Relaxed structures: Pnma GdGaO3(110) on Pmc21 AlGaN2(010) [wurtzite (10-10)]

1 cell of GdGaO3(110) on 3 of AlGaN2(010), with [001] along [001]; the film is strained by +0.5% and −3.7% in the plane and +1.6% along its normal. The learned potential PET-MAD placed the film on the substrate, for up to three pairs of terminations. DFT then relaxed up to 6 Å on each side of the interface, with the rest of the substrate held and the rest of the film rigid, and the same atoms of each slab alone.

The interface (24 Al, 42 Ga, 18 Gd, 48 N and 54 O atoms), relaxed in r2SCAN+rVV10:
186
Lattice="0 5.0877 0 -9.4244 0 0 0 0 56" pbc="T T F"
N -6.283 1.965 7.126
N -3.141 1.965 7.126
N 0 1.965 7.126
Ga -6.283 0.17 7.34
Ga -3.142 0.17 7.34
Ga 0 0.17 7.34
Al -7.853 2.531 7.888
Al -4.711 2.531 7.888
Al -1.57 2.531 7.888
N -7.853 4.422 7.995
N -4.712 4.422 7.995
N -1.57 4.422 7.995
N -7.854 1.895 9.73
N -4.713 1.895 9.73
N -1.571 1.895 9.73
Al -7.854 0.012 9.814
Al -4.712 0.012 9.814
Al -1.571 0.012 9.814
N -6.283 4.499 10.64
N -3.142 4.499 10.64
N 0 4.499 10.64
Ga -6.283 2.53 10.658
Ga -3.142 2.53 10.658
Ga 0 2.53 10.658
Ga -6.283 0.002 12.498
Ga -3.141 0.002 12.498
Ga 0 0.002 12.498
N -6.283 1.963 12.527
N -3.141 1.963 12.527
N 0 1.963 12.527
Al -7.854 2.544 13.399
Al -4.712 2.544 13.399
Al -1.571 2.544 13.399
N -7.854 4.433 13.436
N -4.712 4.433 13.436
N -1.571 4.433 13.436
Al -7.854 0 15.201
Al -4.712 0 15.201
Al -1.571 0 15.201
N -7.854 1.889 15.164
N -4.712 1.889 15.164
N -1.571 1.889 15.164
Ga -6.283 2.546 16.102
Ga -3.141 2.546 16.102
Ga 0 2.546 16.102
N -6.283 4.507 16.073
N -3.141 4.507 16.073
N 0 4.507 16.073
Ga -6.283 0.002 17.933
Ga -3.141 0.002 17.933
Ga 0 0.002 17.933
N -6.283 1.963 17.962
N -3.141 1.963 17.962
N 0 1.963 17.962
Al -7.854 2.544 18.834
Al -4.712 2.544 18.834
Al -1.571 2.544 18.834
N -7.854 4.433 18.871
N -4.712 4.433 18.871
N -1.571 4.433 18.871
Al -7.854 0 20.636
Al -4.712 0 20.636
Al -1.571 0 20.636
N -7.854 1.889 20.599
N -4.712 1.889 20.599
N -1.571 1.889 20.599
Ga -6.283 2.546 21.537
Ga -3.141 2.546 21.537
Ga 0 2.546 21.537
N -6.283 4.507 21.508
N -3.141 4.507 21.508
N 0 4.507 21.508
Ga -9.393 0.004 23.371
Ga -3.135 0.01 23.353
N -9.4 1.963 23.4
N -6.309 1.955 23.399
N -3.133 1.968 23.384
Ga -6.323 5.083 23.365
Al -4.723 2.544 24.223
Al -1.552 2.565 24.232
N -4.731 4.428 24.221
Al -7.854 2.535 24.328
N -1.546 4.45 24.267
N -7.864 4.435 24.39
Al -1.563 0.05 26.016
N -4.703 1.893 25.985
N -1.557 1.935 26.003
Al -4.776 5.084 25.964
N -7.856 1.867 26.138
Al -7.811 5.049 26.228
N -3.155 4.615 26.746
Ga -3.136 2.728 26.778
Ga -6.234 2.548 26.973
Ga -0.027 2.544 27.009
N -6.211 4.45 27.015
N -0.065 4.494 27.057
O -5.837 1.684 28.666
O -0.33 1.833 28.715
O -3.271 2.611 28.667
Gd -3.748 0.366 28.763
Ga -0.377 5.076 28.883
Ga -4.947 2.821 29.823
O -1.944 4.954 30.006
O -8.742 4.113 30.075
Gd -7.073 0.476 30.357
O -4.832 4.561 30.545
Gd -1.428 2.678 30.596
O -3.714 1.996 30.986
O -6.491 2.554 30.996
O -8.976 1.521 31.284
Ga -8.131 3.086 31.903
Ga -3.408 0.484 31.975
O -7.185 4.662 32.506
O -0.42 3.588 32.72
Gd -5.212 3.129 32.756
O -2.062 1.43 32.984
O -3.126 4.037 32.991
O -4.884 0.95 33.158
Gd -9.4 0.625 33.309
O -7.416 2.113 33.53
Ga -1.755 3.056 34.058
Ga -6.496 0.503 34.157
O -5.498 4.022 34.799
Gd -3.543 0.39 34.954
O -8.104 5.085 35.142
O -0.438 2.061 35.27
O -1.467 4.629 35.274
O -3.18 2.523 35.414
Gd -7.782 2.927 35.592
O -5.807 1.489 35.747
Ga -0.132 0.506 36.408
Ga -4.845 3.048 36.407
O -3.882 4.608 37.069
Gd -1.909 3.172 37.224
O -6.508 3.571 37.402
O -8.222 1.468 37.543
O -9.252 4.037 37.545
O -1.585 1.011 37.675
Gd -6.146 0.618 37.863
O -4.194 2.076 38.018
Ga -3.208 0.506 38.678
Ga -7.921 3.048 38.677
O -2.225 4.022 39.337
Gd -0.27 0.39 39.492
O -4.831 5.085 39.681
O -6.589 2.061 39.809
O -7.618 4.629 39.812
O -9.331 2.523 39.953
Gd -4.508 2.927 40.131
O -2.533 1.489 40.286
Ga -6.282 0.506 40.947
Ga -1.571 3.048 40.946
O -0.609 4.608 41.607
Gd -8.06 3.172 41.763
O -3.235 3.571 41.941
O -4.949 1.468 42.081
O -5.979 4.037 42.083
O -7.736 1.011 42.214
Gd -2.872 0.618 42.402
O -0.921 2.076 42.556
Ga -9.359 0.506 43.217
Ga -4.648 3.048 43.215
O -8.384 3.988 43.853
Gd -6.449 0.375 43.993
O -1.57 5.079 44.166
O -3.272 2.1 44.25
O -4.372 4.646 44.357
O -6.047 2.5 44.57
Gd -1.202 2.949 44.637
O -8.665 1.431 44.812
Ga -2.996 0.595 45.407
Ga -7.703 2.97 45.514
O -6.777 4.585 46.116
Gd -4.757 3.329 46.382
O -1.63 1.552 46.508
O -9.318 3.494 46.455
O -2.708 4.116 46.49
O -4.352 1.233 46.695
Gd -9.075 0.561 46.917
O -7.208 1.935 47.263
Ga -5.991 0.619 47.467
Ga -1.465 3.221 47.695
O -5.036 4.51 48.401
Gd -2.955 0.515 48.479
O -0.906 4.832 48.522
O -2.62 2.543 48.919

The strained slab of Pnma GdGaO3(110) alone (18 Ga, 18 Gd and 54 O atoms), relaxed in r2SCAN+rVV10:
90
Lattice="0 5.0877 0 -9.4244 0 0 0 0 33.6" pbc="T T F"
O -3.742 3.53 6.563
Gd -3.459 0.534 6.919
O -5.528 1.307 6.906
O -1.368 1.625 7.021
Ga -4.966 2.901 7.754
Ga -0.432 0.435 7.97
O -8.691 4.17 8.201
Gd -6.794 0.453 8.529
O -2.06 4.948 8.769
O -4.78 4.563 8.92
O -3.753 1.999 8.972
O -6.546 2.652 8.966
Gd -1.685 2.814 9.055
O -9.057 1.534 9.32
Ga -8.147 3.136 9.95
Ga -3.436 0.441 10.044
O -7.199 4.67 10.664
Gd -5.225 3.163 10.823
O -0.371 3.577 10.902
O -2.085 1.477 11.112
O -3.125 4.016 11.183
O -4.878 0.997 11.272
Gd -9.409 0.648 11.465
O -7.448 2.111 11.592
Ga -1.782 3.064 12.235
Ga -6.487 0.523 12.271
O -5.504 4.041 12.922
Gd -3.549 0.409 13.078
O -8.11 0.016 13.265
O -0.444 2.079 13.394
O -1.473 4.647 13.397
O -3.186 2.542 13.538
Gd -7.788 2.946 13.716
O -5.813 1.508 13.871
Ga -0.137 0.524 14.532
Ga -4.85 3.067 14.531
O -3.888 4.627 15.192
Gd -1.915 3.191 15.348
O -6.514 3.59 15.526
O -8.228 1.487 15.666
O -9.258 4.055 15.668
O -1.59 1.03 15.799
Gd -6.152 0.637 15.987
O -4.2 2.095 16.142
Ga -3.214 0.525 16.802
Ga -7.927 3.067 16.801
O -2.231 4.041 17.461
Gd -0.276 0.409 17.616
O -4.837 0.016 17.804
O -6.595 2.079 17.933
O -7.624 4.647 17.936
O -9.337 2.542 18.076
Gd -4.514 2.946 18.254
O -2.539 1.508 18.409
Ga -6.288 0.524 19.071
Ga -1.577 3.067 19.069
O -0.615 4.627 19.731
Gd -8.066 3.191 19.887
O -3.241 3.59 20.065
O -4.955 1.487 20.205
O -5.985 4.055 20.207
O -7.741 1.03 20.337
Gd -2.878 0.637 20.526
O -0.927 2.095 20.68
Ga -9.365 0.525 21.34
Ga -4.654 3.067 21.339
O -8.389 4.007 21.976
Gd -6.455 0.394 22.117
O -1.576 0.01 22.29
O -3.278 2.118 22.374
O -4.378 4.665 22.48
O -6.053 2.518 22.694
Gd -1.208 2.968 22.761
O -8.671 1.45 22.935
Ga -3.002 0.613 23.531
Ga -7.709 2.989 23.637
O -6.782 4.603 24.24
Gd -4.763 3.348 24.506
O -1.636 1.571 24.632
O -9.324 3.513 24.579
O -2.714 4.134 24.613
O -4.358 1.252 24.819
Gd -9.08 0.58 25.041
O -7.214 1.953 25.387
Ga -5.997 0.638 25.591
Ga -1.47 3.24 25.819
O -5.041 4.529 26.525
Gd -2.961 0.534 26.603
O -0.912 4.85 26.646
O -2.625 2.562 27.043

The interface (24 Al, 42 Ga, 18 Gd, 48 N and 54 O atoms), relaxed in r2SCAN+rVV10:
186
Lattice="0 5.0877 0 -9.4244 0 0 0 0 56" pbc="T T F"
N -6.283 1.965 6.929
N -3.141 1.965 6.929
N 0 1.965 6.929
Ga -6.283 0.17 7.142
Ga -3.142 0.17 7.142
Ga 0 0.17 7.142
Al -7.853 2.531 7.691
Al -4.711 2.531 7.691
Al -1.57 2.531 7.691
N -7.853 4.422 7.797
N -4.712 4.422 7.797
N -1.57 4.422 7.797
N -7.854 1.895 9.533
N -4.713 1.895 9.533
N -1.571 1.895 9.533
Al -7.854 0.012 9.617
Al -4.712 0.012 9.617
Al -1.571 0.012 9.617
N -6.283 4.499 10.442
N -3.142 4.499 10.442
N 0 4.499 10.442
Ga -6.283 2.53 10.46
Ga -3.142 2.53 10.46
Ga 0 2.53 10.46
Ga -6.283 0.002 12.3
Ga -3.141 0.002 12.3
Ga 0 0.002 12.3
N -6.283 1.963 12.329
N -3.141 1.963 12.329
N 0 1.963 12.329
Al -7.854 2.544 13.201
Al -4.712 2.544 13.201
Al -1.571 2.544 13.201
N -7.854 4.433 13.238
N -4.712 4.433 13.238
N -1.571 4.433 13.238
Al -7.854 0 15.004
Al -4.712 0 15.004
Al -1.571 0 15.004
N -7.854 1.889 14.966
N -4.712 1.889 14.966
N -1.571 1.889 14.966
Ga -6.283 2.546 15.905
Ga -3.141 2.546 15.905
Ga 0 2.546 15.905
N -6.283 4.507 15.876
N -3.141 4.507 15.876
N 0 4.507 15.876
Ga -6.283 0.002 17.735
Ga -3.141 0.002 17.735
Ga 0 0.002 17.735
N -6.283 1.963 17.764
N -3.141 1.963 17.764
N 0 1.963 17.764
Al -7.854 2.544 18.636
Al -4.712 2.544 18.636
Al -1.571 2.544 18.636
N -7.854 4.433 18.673
N -4.712 4.433 18.673
N -1.571 4.433 18.673
Al -7.854 0 20.439
Al -4.712 0 20.439
Al -1.571 0 20.439
N -7.854 1.889 20.401
N -4.712 1.889 20.401
N -1.571 1.889 20.401
Ga -6.283 2.546 21.34
Ga -3.141 2.546 21.34
Ga 0 2.546 21.34
N -6.283 4.507 21.311
N -3.141 4.507 21.311
N 0 4.507 21.311
Ga -0.047 5.085 23.141
N -0.014 1.95 23.195
N -6.281 1.954 23.205
N -3.134 1.968 23.219
Ga -6.257 5.081 23.159
Ga -3.126 5.084 23.2
N -7.881 4.404 23.96
Al -7.866 2.528 24.053
Al -4.72 2.56 24.067
Al -1.555 2.553 24.085
N -4.699 4.45 24.116
N -1.556 4.447 24.165
Al -7.919 5.053 25.664
Al -4.715 0.017 25.947
N -7.879 1.864 25.851
N -4.726 1.917 25.888
N -1.554 1.893 25.9
Al -1.528 5.08 26.028
Ga -3.14 2.713 26.539
N -6.381 4.552 26.517
Ga -6.305 2.692 26.711
Ga -9.418 2.596 26.803
N -9.319 4.498 26.799
N -3.136 4.526 26.771
Gd -7.45 0.307 28.392
O -9.395 1.823 28.629
O -6.615 2.317 28.56
O -5.364 4.638 29.006
Ga -9.091 2.927 29.997
Ga -4.198 0.289 30.071
O -8.065 4.425 30.389
Gd -6.031 3.081 30.562
O -1.198 3.418 30.878
O -2.93 1.245 30.963
O -3.992 3.866 31.191
Gd -0.859 0.458 31.324
O -5.679 0.955 31.253
O -8.315 1.871 31.411
Ga -2.638 2.882 32.04
Ga -7.29 0.385 32.168
O -6.439 3.864 32.782
Gd -4.373 0.227 33.015
O -8.959 4.963 33.104
O -1.321 1.892 33.221
O -2.25 4.45 33.251
O -4.052 2.395 33.423
Gd -8.65 2.786 33.584
O -6.691 1.338 33.767
Ga -0.995 0.341 34.395
Ga -5.703 2.885 34.377
O -4.726 4.446 35.057
Gd -2.771 2.99 35.213
O -7.332 3.383 35.401
O -9.091 1.32 35.529
O -0.695 3.84 35.532
O -2.408 0.857 35.673
Gd -7.01 0.454 35.851
O -5.035 1.892 36.006
Ga -4.072 0.333 36.666
Ga -8.784 2.875 36.667
O -3.11 3.861 37.328
Gd -1.137 0.209 37.483
O -5.736 4.897 37.661
O -7.45 1.912 37.801
O -8.48 4.432 37.803
O -0.812 2.369 37.934
Gd -5.374 2.763 38.122
O -3.422 1.305 38.277
Ga -7.149 0.332 38.936
Ga -2.436 2.874 38.937
O -1.453 4.446 39.596
Gd -8.922 2.99 39.751
O -4.059 3.383 39.939
O -5.817 1.32 40.068
O -6.846 3.84 40.071
O -8.559 0.857 40.212
Gd -3.736 0.454 40.389
O -1.761 1.892 40.544
Ga -0.799 0.333 41.204
Ga -5.51 2.875 41.206
O -9.261 3.861 41.866
Gd -7.288 0.209 42.022
O -2.463 4.897 42.2
O -4.177 1.912 42.34
O -5.207 4.432 42.342
O -6.963 2.369 42.472
Gd -2.1 2.763 42.661
O -0.149 1.305 42.815
Ga -3.876 0.332 43.474
Ga -8.587 2.874 43.475
O -7.601 4.429 44.055
Gd -5.606 2.977 44.23
O -0.824 3.398 44.435
O -2.572 1.35 44.611
O -3.56 3.869 44.643
O -5.314 0.843 44.712
Gd -0.519 0.448 44.849
O -7.944 1.863 45.049
Ga -6.969 0.287 45.618
Ga -2.247 2.898 45.861
O -6.042 3.8 46.275
Gd -4.039 0.275 46.568
O -8.606 4.754 46.616
O -0.828 1.936 46.767
O -1.934 4.57 46.848
O -3.71 2.368 47.071
Gd -8.167 2.658 47.148
O -6.343 1.254 47.229
Ga -0.607 0.352 47.762
Ga -5.248 3.047 47.865
O -4.674 4.695 48.598
O -8.853 0.845 49.022
O -6.806 3.113 48.988
Gd -6.719 0.284 49.121

The strained slab of Pnma GdGaO3(110) alone (18 Ga, 18 Gd and 54 O atoms), relaxed in r2SCAN+rVV10:
90
Lattice="0 5.0877 0 -9.4244 0 0 0 0 33.6" pbc="T T F"
Gd -7.631 0.271 6.522
O -7.575 2.793 6.641
O -5.449 4.976 6.664
O -0.212 1.073 7.074
Ga -9.072 2.714 7.8
Ga -4.282 0.341 7.94
O -7.996 4.526 8.501
Gd -6.153 3.108 8.557
O -1.166 3.369 8.645
O -2.977 1.22 8.86
O -4.042 3.849 8.926
Gd -0.85 0.41 9.143
O -5.717 0.988 9.077
O -8.246 1.976 9.388
Ga -2.642 2.877 9.855
Ga -7.339 0.405 10.092
O -6.383 3.91 10.673
Gd -4.37 0.243 10.868
O -8.98 4.975 11.027
O -1.353 1.903 11.086
O -2.285 4.425 11.091
O -4.073 2.414 11.26
Gd -8.696 2.8 11.481
O -6.679 1.355 11.643
Ga -1.019 0.355 12.244
Ga -5.707 2.901 12.258
O -4.736 4.463 12.922
Gd -2.781 3.007 13.078
O -7.342 3.4 13.266
O -9.101 1.337 13.394
O -0.705 3.856 13.398
O -2.418 0.874 13.538
Gd -7.02 0.47 13.716
O -5.045 1.908 13.871
Ga -4.083 0.349 14.531
Ga -8.794 2.892 14.532
O -3.12 3.877 15.192
Gd -1.147 0.225 15.348
O -5.746 4.914 15.526
O -7.46 1.929 15.666
O -8.491 4.449 15.668
O -0.823 2.386 15.799
Gd -5.384 2.779 15.987
O -3.433 1.321 16.142
Ga -7.159 0.349 16.801
Ga -2.446 2.891 16.802
O -1.463 4.463 17.461
Gd -8.932 3.007 17.616
O -4.069 3.4 17.804
O -5.827 1.337 17.933
O -6.856 3.856 17.936
O -8.569 0.874 18.077
Gd -3.747 0.47 18.254
O -1.772 1.908 18.41
Ga -0.809 0.349 19.069
Ga -5.521 2.892 19.071
O -9.271 3.877 19.731
Gd -7.298 0.225 19.887
O -2.473 4.914 20.065
O -4.187 1.929 20.205
O -5.217 4.449 20.207
O -6.974 2.386 20.337
Gd -2.111 2.779 20.526
O -0.159 1.321 20.68
Ga -3.886 0.349 21.339
Ga -8.597 2.891 21.34
O -7.611 4.446 21.92
Gd -5.617 2.994 22.095
O -0.834 3.414 22.3
O -2.582 1.367 22.476
O -3.57 3.886 22.508
O -5.324 0.86 22.577
Gd -0.529 0.465 22.714
O -7.954 1.879 22.914
Ga -6.979 0.303 23.483
Ga -2.257 2.915 23.726
O -6.052 3.816 24.14
Gd -4.05 0.292 24.433
O -8.616 4.77 24.481
O -0.838 1.952 24.632
O -1.945 4.586 24.713
O -3.721 2.384 24.936
Gd -8.177 2.675 25.013
O -6.354 1.27 25.094
Ga -0.617 0.369 25.627
Ga -5.259 3.063 25.73
O -4.684 4.712 26.463
O -8.863 0.862 26.887
O -6.816 3.13 26.853
Gd -6.729 0.3 26.986
